Relaxed structures from a DFT study of AlF3 adsorbed on Ru(0001)

They can include metastable forms and reference structures, such as a clean host or a free molecule. Learned potentials proposed many of the starting structures, and made any amorphous part.

A slab (AlF3Ru64), relaxed in rev-vdW-DF2 with the first 32 atoms held:
68
Lattice="10.8425 0 0 -5.4212 9.3898 0 0 0 22.5" pbc="T T F"
Ru 0 1.565 6
Ru 2.711 1.565 6
Ru 5.421 1.565 6
Ru 8.132 1.565 6
Ru -1.355 3.912 6
Ru 1.355 3.912 6
Ru 4.066 3.912 6
Ru 6.777 3.912 6
Ru -2.711 6.26 6
Ru 0 6.26 6
Ru 2.711 6.26 6
Ru 5.421 6.26 6
Ru -4.066 8.607 6
Ru -1.355 8.607 6
Ru 1.355 8.607 6
Ru 4.066 8.607 6
Ru 1.355 0.783 8.138
Ru 4.066 0.783 8.138
Ru 6.777 0.783 8.138
Ru 9.487 0.783 8.138
Ru 0 3.13 8.138
Ru 2.711 3.13 8.138
Ru 5.421 3.13 8.138
Ru 8.132 3.13 8.138
Ru -1.355 5.477 8.138
Ru 1.355 5.477 8.138
Ru 4.066 5.477 8.138
Ru 6.777 5.477 8.138
Ru -2.711 7.825 8.138
Ru 0 7.825 8.138
Ru 2.711 7.825 8.138
Ru 5.421 7.825 8.138
Ru 6.78 3.906 10.246
Ru -2.703 6.261 10.246
Ru 0.005 1.561 10.265
Ru 2.714 1.563 10.277
Ru 5.425 1.558 10.268
Ru 8.142 1.558 10.275
Ru -1.351 3.91 10.268
Ru 1.362 3.911 10.265
Ru 4.073 3.907 10.276
Ru 0.011 6.254 10.275
Ru 2.714 6.256 10.272
Ru 5.431 6.254 10.285
Ru -4.058 8.604 10.276
Ru -1.348 8.607 10.268
Ru 1.366 8.601 10.278
Ru 4.071 8.607 10.272
Ru 1.367 0.8 12.326
Ru 4.068 0.781 12.331
Ru 6.782 0.782 12.331
Ru 9.478 0.797 12.329
Ru 0.001 3.129 12.331
Ru 2.701 3.111 12.326
Ru 5.436 3.115 12.327
Ru 8.128 3.141 12.331
Ru -1.367 5.476 12.331
Ru 1.338 5.478 12.329
Ru 6.81 5.458 12.336
Ru -2.69 7.819 12.327
Ru 0.004 7.821 12.331
Ru 2.684 7.84 12.327
Ru 4.047 5.454 12.358
Ru 5.432 7.853 12.358
F 4.143 5.443 14.591
Al 5.789 6.048 14.642
F 5.489 7.776 14.591
F 6.611 5.574 16.003

A slab (AlF3Ru64), relaxed in rev-vdW-DF2 with the first 32 atoms held:
68
Lattice="10.8425 0 0 -5.4212 9.3898 0 0 0 22.5" pbc="T T F"
Ru 0 1.565 6
Ru 2.711 1.565 6
Ru 5.421 1.565 6
Ru 8.132 1.565 6
Ru -1.355 3.912 6
Ru 1.355 3.912 6
Ru 4.066 3.912 6
Ru 6.777 3.912 6
Ru -2.711 6.26 6
Ru 0 6.26 6
Ru 2.711 6.26 6
Ru 5.421 6.26 6
Ru -4.066 8.607 6
Ru -1.355 8.607 6
Ru 1.355 8.607 6
Ru 4.066 8.607 6
Ru 1.355 0.783 8.138
Ru 4.066 0.783 8.138
Ru 6.777 0.783 8.138
Ru 9.487 0.783 8.138
Ru 0 3.13 8.138
Ru 2.711 3.13 8.138
Ru 5.421 3.13 8.138
Ru 8.132 3.13 8.138
Ru -1.355 5.477 8.138
Ru 1.355 5.477 8.138
Ru 4.066 5.477 8.138
Ru 6.777 5.477 8.138
Ru -2.711 7.825 8.138
Ru 0 7.825 8.138
Ru 2.711 7.825 8.138
Ru 5.421 7.825 8.138
Ru 2.714 6.256 10.245
Ru 5.433 6.256 10.247
Ru 0.009 1.559 10.266
Ru 2.717 1.558 10.273
Ru 5.429 1.558 10.273
Ru 8.137 1.559 10.266
Ru -1.348 3.905 10.277
Ru 1.361 3.911 10.275
Ru 4.072 3.913 10.284
Ru 6.784 3.911 10.275
Ru -2.697 6.255 10.271
Ru 0.002 6.254 10.271
Ru -4.059 8.606 10.273
Ru -1.349 8.608 10.277
Ru 1.363 8.608 10.275
Ru 4.073 8.602 10.267
Ru 4.068 0.743 12.327
Ru 1.351 0.76 12.33
Ru 6.788 0.762 12.329
Ru 9.489 0.782 12.331
Ru -0.017 3.125 12.326
Ru 8.153 3.126 12.325
Ru -1.351 5.473 12.332
Ru 1.356 5.494 12.327
Ru 4.071 5.51 12.336
Ru 6.785 5.495 12.327
Ru -2.708 7.824 12.332
Ru 0.005 7.825 12.331
Ru 2.72 7.81 12.332
Ru 5.418 7.811 12.332
Ru 2.683 3.12 12.356
Ru 5.455 3.121 12.356
F 2.725 3.215 14.591
F 5.416 3.207 14.592
Al 4.074 4.334 14.644
F 4.075 5.285 16.003

A slab (AlF3Ru64), relaxed in rev-vdW-DF2 with the first 32 atoms held:
68
Lattice="10.8425 0 0 -5.4212 9.3898 0 0 0 22.5" pbc="T T F"
Ru 0 1.565 6
Ru 2.711 1.565 6
Ru 5.421 1.565 6
Ru 8.132 1.565 6
Ru -1.355 3.912 6
Ru 1.355 3.912 6
Ru 4.066 3.912 6
Ru 6.777 3.912 6
Ru -2.711 6.26 6
Ru 0 6.26 6
Ru 2.711 6.26 6
Ru 5.421 6.26 6
Ru -4.066 8.607 6
Ru -1.355 8.607 6
Ru 1.355 8.607 6
Ru 4.066 8.607 6
Ru 1.355 0.783 8.138
Ru 4.066 0.783 8.138
Ru 6.777 0.783 8.138
Ru 9.487 0.783 8.138
Ru 0 3.13 8.138
Ru 2.711 3.13 8.138
Ru 5.421 3.13 8.138
Ru 8.132 3.13 8.138
Ru -1.355 5.477 8.138
Ru 1.355 5.477 8.138
Ru 4.066 5.477 8.138
Ru 6.777 5.477 8.138
Ru -2.711 7.825 8.138
Ru 0 7.825 8.138
Ru 2.711 7.825 8.138
Ru 5.421 7.825 8.138
Ru 2.72 6.252 10.248
Ru 1.361 8.606 10.246
Ru 0.009 1.562 10.272
Ru 2.713 1.559 10.277
Ru 5.427 1.565 10.271
Ru 8.136 1.561 10.275
Ru -1.346 3.907 10.266
Ru 1.36 3.907 10.273
Ru 4.076 3.903 10.271
Ru 6.787 3.91 10.277
Ru -2.703 6.258 10.266
Ru 0.009 6.257 10.267
Ru 5.426 6.255 10.275
Ru -4.056 8.604 10.273
Ru -1.352 8.601 10.275
Ru 4.069 8.602 10.285
Ru 1.39 0.8 12.327
Ru 4.068 0.778 12.331
Ru 6.763 0.774 12.327
Ru 0.017 3.145 12.329
Ru 2.712 3.128 12.332
Ru 5.427 3.129 12.332
Ru 8.128 3.147 12.326
Ru -1.354 5.476 12.331
Ru 1.366 5.487 12.331
Ru 4.056 5.462 12.327
Ru 6.791 5.461 12.325
Ru -2.687 7.825 12.329
Ru 0.017 7.825 12.331
Ru 2.685 7.805 12.337
Ru 9.482 0.811 12.356
Ru 5.446 7.8 12.356
F 9.425 0.73 14.592
F 5.356 7.792 14.592
Al 3.709 8.392 14.643
F 2.887 7.915 16.002
